Relaxed point defects in ScZr3O (Pm-3m)

Each is one defect in a periodic cell, named by the atoms that it adds and removes. Nearby atoms may have rearranged, and its site needn't be the most stable one. Unless it was free, the lattice is the bulk crystal's, which may come from another functional.

One interstitial He atom (HeO10Sc10Zr30), relaxed in r2SCAN with the lattice free:
51
Lattice="-0.0056 9.1046 -0.0053 9.123 4.544 4.5548 4.5729 -4.5498 -9.1265" pbc="T T T"
Zr 6.73 0.083 -6.989
Zr 4.57 -2.292 -6.87
O 6.86 -2.26 -6.854
Zr 4.551 2.299 -6.89
O 6.843 2.319 -6.871
Zr 6.845 4.566 -6.866
He 8.095 -1.042 -5.631
Sc 4.565 -0.007 -4.59
Zr 6.832 2.274 -4.597
Zr 11.409 2.261 -4.585
Sc 4.541 4.538 -4.575
Sc 9.126 4.543 -4.591
Zr 2.289 6.81 -4.586
Zr 11.389 6.821 -4.605
Sc 9.18 0.05 -4.536
Zr 6.724 6.705 -4.505
Zr 2.282 -0.003 -2.331
Zr 6.849 -0.019 -2.328
O 2.282 2.274 -2.305
Zr 4.563 2.251 -2.295
O 6.85 2.261 -2.31
Zr 9.131 2.274 -2.312
O 11.418 2.275 -2.302
Zr 2.26 4.545 -2.28
Zr 6.817 4.529 -2.291
Zr 11.424 4.548 -2.313
O 2.282 6.828 -2.304
Zr 4.549 6.796 -2.297
O 6.841 6.817 -2.265
Zr 9.117 6.797 -2.321
O 11.403 6.826 -2.319
Zr 11.388 9.098 -2.313
Zr 2.268 2.247 -0.022
Zr 6.868 2.232 -0.039
Sc 4.55 4.534 -0.02
Sc 9.128 4.538 -0.03
Zr 6.847 6.815 -0.014
Zr 11.389 6.813 -0.038
Zr 2.254 6.855 -0.035
Sc 4.567 9.089 -0.041
Sc 9.13 9.086 -0.037
Zr 4.64 11.255 2.132
Zr 6.823 4.534 2.233
Zr 4.549 6.829 2.245
Zr 9.119 6.789 2.249
Zr 6.859 9.081 2.235
O 6.88 11.369 2.249
Zr 9.132 11.383 2.237
O 6.838 6.814 2.264
Sc 9.113 4.552 4.528
Sc 9.11 9.098 4.521

One interstitial B atom (BO16Sc16Zr48), relaxed in r2SCAN with the lattice free:
81
Lattice="-9.0966 -9.1252 0 -9.0966 0 -9.1253 -18.1932 -18.2505 -18.2505" pbc="T T T"
O -34.125 -25.11 -25.113
O -29.569 -20.548 -25.111
Sc -31.788 -22.828 -22.831
Sc -27.316 -18.279 -22.831
Zr -25.028 -15.99 -22.831
O -29.569 -25.108 -20.552
O -25.028 -20.558 -20.562
O -29.569 -20.548 -20.552
Zr -27.305 -20.544 -20.548
Zr -25.028 -18.28 -20.527
O -25.028 -15.985 -20.55
Zr -22.727 -16.035 -20.499
Zr -20.49 -13.703 -20.541
Sc -27.316 -22.828 -18.282
Zr -25.028 -20.523 -18.283
Sc -27.294 -18.265 -18.269
Sc -22.763 -18.265 -18.269
Zr -25.028 -16.008 -18.254
Zr -20.48 -15.996 -18.269
Sc -22.741 -13.703 -18.256
Zr -25.028 -22.828 -15.993
O -25.028 -20.546 -15.988
Zr -22.727 -20.496 -16.039
Zr -25.028 -18.251 -16.011
Zr -20.48 -18.265 -16
Zr -22.752 -15.986 -15.99
O -20.488 -15.982 -15.986
Zr -18.233 -16.035 -16.039
Zr -20.47 -13.703 -15.997
Zr -18.233 -11.37 -16.039
Zr -20.49 -20.537 -13.706
Sc -22.741 -18.252 -13.706
Zr -20.47 -15.993 -13.706
Sc -22.738 -13.703 -13.706
Sc -18.269 -13.703 -13.706
B -15.932 -13.703 -13.706
Zr -20.47 -11.412 -13.706
Zr -15.932 -11.416 -13.706
Zr -18.233 -16.035 -11.374
Zr -20.47 -13.703 -11.416
Zr -15.932 -13.703 -11.419
Zr -18.233 -11.37 -11.374
O -15.932 -11.421 -11.424
Zr -13.631 -11.37 -11.374
Zr -15.932 -9.126 -11.401
Zr -11.383 -9.14 -11.413
Zr -13.655 -6.861 -11.423
O -11.391 -6.857 -11.427
Zr -15.932 -6.882 -9.158
Sc -13.645 -4.578 -9.157
Zr -15.932 -11.398 -9.129
Zr -11.383 -11.409 -9.144
Sc -18.198 -9.14 -9.144
Sc -13.666 -9.14 -9.144
Zr -11.383 -6.871 -9.144
Sc -9.122 -4.578 -9.13
Zr -13.655 -11.419 -6.865
O -11.391 -11.423 -6.861
Zr -15.932 -9.155 -6.886
Zr -11.383 -9.14 -6.875
Zr -13.631 -6.91 -6.913
O -11.376 -6.857 -6.861
Zr -9.112 -6.861 -6.865
O -6.835 -6.847 -6.851
Zr -11.393 -4.578 -6.872
Zr -9.112 -2.294 -6.865
O -6.835 -2.308 -6.851
Zr -6.835 -4.578 -6.843
Sc -13.645 -9.153 -4.581
Sc -9.122 -9.127 -4.581
Zr -11.393 -6.868 -4.581
Zr -6.835 -6.839 -4.581
Sc -9.125 -4.578 -4.581
Zr -6.835 -2.316 -4.581
Zr -9.112 -6.861 -2.297
O -6.835 -6.847 -2.311
Zr -6.835 -4.578 -2.319
Zr -4.559 -2.294 -2.297
O -2.295 -2.298 -2.301
Zr -2.287 -0.015 -2.287
Zr -2.287 -2.284 -0.018

One interstitial N atom (NO16Sc16Zr48), relaxed in r2SCAN with the lattice free:
81
Lattice="9.1056 0 9.0966 0 9.1056 9.0966 -18.2113 -18.2113 -18.1932" pbc="T T T"
Zr -15.891 -15.893 -13.637
Zr -13.65 -15.92 -11.378
Zr -15.918 -13.652 -11.378
Zr -11.409 -15.893 -9.12
Sc -13.65 -13.652 -9.098
Zr -15.891 -11.411 -9.12
Zr -11.371 -11.373 -9.105
Zr -11.38 -13.648 -6.83
Zr -13.646 -11.382 -6.83
O -11.37 -11.373 -6.83
Zr -9.097 -11.354 -6.83
Zr -11.352 -9.099 -6.83
Zr -6.843 -9.099 -6.83
Zr -9.097 -6.845 -6.83
Zr -11.371 -11.373 -4.555
Zr -6.823 -11.373 -4.555
Sc -9.097 -9.099 -4.551
Zr -11.371 -6.826 -4.555
Zr -6.823 -6.826 -4.555
Sc -9.097 -13.646 -4.549
Sc -13.644 -9.099 -4.549
Zr -9.097 -11.372 -2.279
O -6.822 -11.374 -2.286
Zr -4.544 -11.384 -2.282
Zr -11.369 -9.099 -2.279
Zr -6.825 -9.099 -2.279
O -11.372 -6.825 -2.286
Zr -9.097 -6.827 -2.279
O -6.822 -6.825 -2.286
Zr -4.544 -6.815 -2.282
Zr -11.382 -4.547 -2.282
Zr -6.813 -4.547 -2.282
Sc -4.539 -9.099 -0.014
Zr -6.785 -6.788 -0.024
Zr -2.266 -6.826 -0.009
Sc -9.097 -4.541 -0.014
Sc -4.544 -4.547 -0.002
Zr -6.823 -2.268 -0.009
Zr -2.303 -2.306 -0.024
Sc 0.008 0.006 0.018
O -6.83 -6.832 2.266
Zr -4.54 -6.816 2.266
O -2.265 -6.826 2.266
Zr -2.275 -4.551 2.266
Zr -6.814 -4.543 2.266
O -6.824 -2.267 2.266
Zr -4.548 -2.277 2.266
O -2.259 -2.261 2.266
Zr 0.008 -2.204 2.266
Zr -2.202 0.006 2.266
N 0.008 0.006 2.266
Zr 2.218 0.006 2.266
Zr 0.008 2.216 2.266
Sc 0.008 -4.552 4.547
Sc -4.544 -4.547 4.535
Sc -4.55 0.006 4.547
Sc 0.008 0.006 4.515
Zr -2.303 -2.306 4.557
Zr 2.32 -2.306 4.557
Zr -2.303 2.318 4.557
O -2.266 -2.269 6.818
Zr 0.008 -2.266 6.812
O 2.283 -2.269 6.818
Zr 4.561 -2.278 6.815
Zr -2.264 0.006 6.812
Zr 2.28 0.006 6.812
O -2.266 2.281 6.818
Zr 0.008 2.278 6.812
O 2.283 2.281 6.818
Zr -2.276 4.559 6.815
Sc 0.008 0.006 9.084
Sc 4.555 0.006 9.082
Zr 2.282 2.28 9.088
Sc 0.008 4.553 9.082
O 2.281 2.279 11.363
Zr 4.557 2.289 11.363
O 6.847 2.273 11.363
Zr 2.291 4.555 11.363
O 2.276 6.845 11.363
Sc 4.561 4.559 13.631
O 6.839 6.837 15.908

One interstitial C atom (CO16Sc16Zr48), relaxed in r2SCAN with the lattice free:
81
Lattice="-9.0972 -9.1158 0 -9.0972 0 -9.1158 -18.1944 -18.2316 -18.2316" pbc="T T T"
O -29.573 -20.527 -25.085
Sc -31.838 -22.804 -22.808
O -29.573 -25.081 -20.531
O -29.573 -20.527 -20.531
Zr -27.306 -20.526 -20.529
O -25.03 -20.534 -20.538
Zr -25.03 -18.257 -20.509
Zr -22.733 -16.016 -20.48
Zr -20.488 -13.689 -20.528
Sc -27.315 -22.804 -18.26
Zr -25.03 -20.506 -18.261
Sc -27.296 -18.246 -18.25
Sc -22.764 -18.246 -18.25
Zr -25.03 -15.987 -18.239
Zr -20.481 -15.976 -18.25
Sc -22.745 -13.689 -18.24
Zr -22.733 -20.477 -16.02
Zr -25.03 -18.236 -15.991
Zr -20.481 -18.246 -15.98
Zr -22.754 -15.967 -15.97
O -20.487 -15.966 -15.969
Zr -18.23 -16.016 -16.02
O -15.933 -15.961 -15.964
Zr -20.475 -13.689 -15.972
Zr -18.23 -11.361 -16.02
O -15.933 -11.417 -15.964
Zr -15.933 -13.689 -15.914
Zr -20.488 -20.524 -13.692
Sc -18.218 -18.256 -13.692
Sc -22.745 -18.237 -13.692
Zr -20.475 -15.969 -13.692
Zr -15.933 -15.911 -13.692
Sc -22.744 -13.689 -13.692
Sc -18.222 -13.689 -13.692
C -15.933 -13.689 -13.692
Zr -15.933 -11.466 -13.692
Zr -20.475 -11.408 -13.692
Zr -15.933 -13.689 -11.47
O -20.487 -15.966 -11.415
Zr -18.23 -16.016 -11.364
O -15.933 -15.961 -11.42
Zr -20.475 -13.689 -11.412
Zr -18.23 -11.361 -11.364
O -15.933 -11.417 -11.42
Zr -13.635 -11.361 -11.364
Zr -15.933 -9.12 -11.393
Zr -11.384 -9.131 -11.404
Zr -13.657 -6.851 -11.414
Zr -15.933 -11.39 -9.123
Zr -11.384 -11.401 -9.134
Sc -18.199 -9.131 -9.134
Sc -13.667 -9.131 -9.134
Zr -15.933 -6.871 -9.145
Zr -11.384 -6.861 -9.134
Sc -13.647 -4.573 -9.144
Sc -9.121 -4.573 -9.124
Zr -13.657 -11.41 -6.855
O -11.39 -11.411 -6.853
Zr -15.933 -9.141 -6.875
Zr -11.384 -9.131 -6.864
Zr -13.635 -6.9 -6.904
Zr -9.112 -6.851 -6.855
O -11.378 -6.85 -6.853
Zr -11.391 -4.573 -6.856
Zr -9.112 -2.294 -6.855
O -6.836 -6.843 -6.846
Zr -6.836 -4.573 -6.834
O -6.836 -2.303 -6.846
Sc -13.647 -9.14 -4.576
Sc -9.121 -9.121 -4.576
Zr -11.391 -6.853 -4.576
Zr -6.836 -6.83 -4.576
Sc -9.122 -4.573 -4.576
Zr -6.836 -2.315 -4.576
O -11.39 -11.411 -2.299
Zr -9.112 -6.851 -2.298
O -6.836 -6.843 -2.306
Zr -6.836 -4.573 -2.319
Zr -4.56 -2.294 -2.298
Zr -2.287 -0.015 -2.288
Zr -2.287 -2.285 -0.018

One interstitial F atom (FO16Sc16Zr48), relaxed in r2SCAN with the lattice free:
81
Lattice="9.1079 0 9.1003 0 9.1079 9.1003 -18.2157 -18.2157 -18.2006" pbc="T T T"
O -15.955 -15.95 -15.923
Zr -15.914 -15.909 -13.635
O -11.383 -11.378 -11.369
Zr -11.407 -15.909 -9.11
Sc -13.66 -13.656 -9.099
Sc -9.107 -13.648 -9.095
Zr -15.914 -11.402 -9.11
Zr -11.376 -11.372 -9.1
Sc -13.653 -9.102 -9.095
Zr -9.107 -15.778 -6.822
Zr -11.382 -13.655 -6.822
Zr -6.831 -13.655 -6.822
Zr -13.659 -11.377 -6.822
O -11.387 -11.382 -6.822
Zr -9.107 -11.378 -6.822
Zr -15.783 -9.102 -6.822
Zr -11.383 -9.102 -6.822
Zr -6.831 -9.102 -6.822
Sc -9.107 -13.648 -4.55
Sc -13.653 -9.102 -4.55
Sc -4.56 -9.102 -4.55
Sc -9.107 -4.555 -4.55
Sc -4.553 -13.656 -4.546
Zr -11.376 -11.372 -4.545
Zr -6.837 -11.372 -4.545
Sc -9.107 -9.102 -4.549
Zr -11.376 -6.832 -4.545
Zr -6.837 -6.832 -4.545
O -6.83 -11.378 -2.276
Zr -4.553 -11.373 -2.272
Zr -6.836 -9.102 -2.257
O -11.383 -6.825 -2.276
Zr -9.107 -6.831 -2.257
O -6.83 -6.825 -2.276
Zr -4.553 -6.83 -2.272
O -2.275 -6.825 -2.268
Zr -11.378 -4.548 -2.272
Zr -6.835 -4.548 -2.272
O -6.83 -2.27 -2.268
Sc -9.107 -9.102 -0.031
Sc 0.001 -9.102 0.005
Zr -6.806 -6.801 -0.01
Zr -2.269 -6.832 0.001
Sc 0.001 -4.555 0.006
Sc -4.553 -4.548 0.002
Zr -6.837 -2.264 0.001
Zr -2.299 -2.294 -0.01
Sc -4.56 0.006 0.006
Zr -4.552 -6.826 2.278
O -2.279 -6.821 2.278
Zr 0.001 -6.826 2.278
Zr -2.274 -4.549 2.278
Zr 2.277 -4.549 2.278
Zr 0.001 -2.425 2.278
O -6.826 -2.274 2.278
Zr -4.554 -2.269 2.278
O -2.258 -2.253 2.278
O 2.261 -2.253 2.278
Zr -2.43 0.006 2.278
F 0.001 0.006 2.278
O -2.258 2.266 2.278
Sc 4.555 -4.548 4.554
Zr -2.299 -2.294 4.565
Zr 2.302 -2.294 4.565
Sc 0.001 0.006 4.587
Zr -2.299 2.306 4.565
Zr 0.001 -2.264 6.813
Zr 4.555 -2.265 6.828
Zr -2.269 0.006 6.813
Zr 2.272 0.006 6.813
Zr 6.839 0.006 6.843
Zr 0.001 2.277 6.813
O 2.278 2.282 6.832
Zr 4.555 2.278 6.828
Zr -2.27 4.56 6.828
Zr 2.273 4.56 6.828
Zr 0.001 6.844 6.843
Zr 2.271 2.276 9.101
O 2.282 2.286 11.378
Zr 4.554 2.282 11.378
O 6.833 6.838 15.924
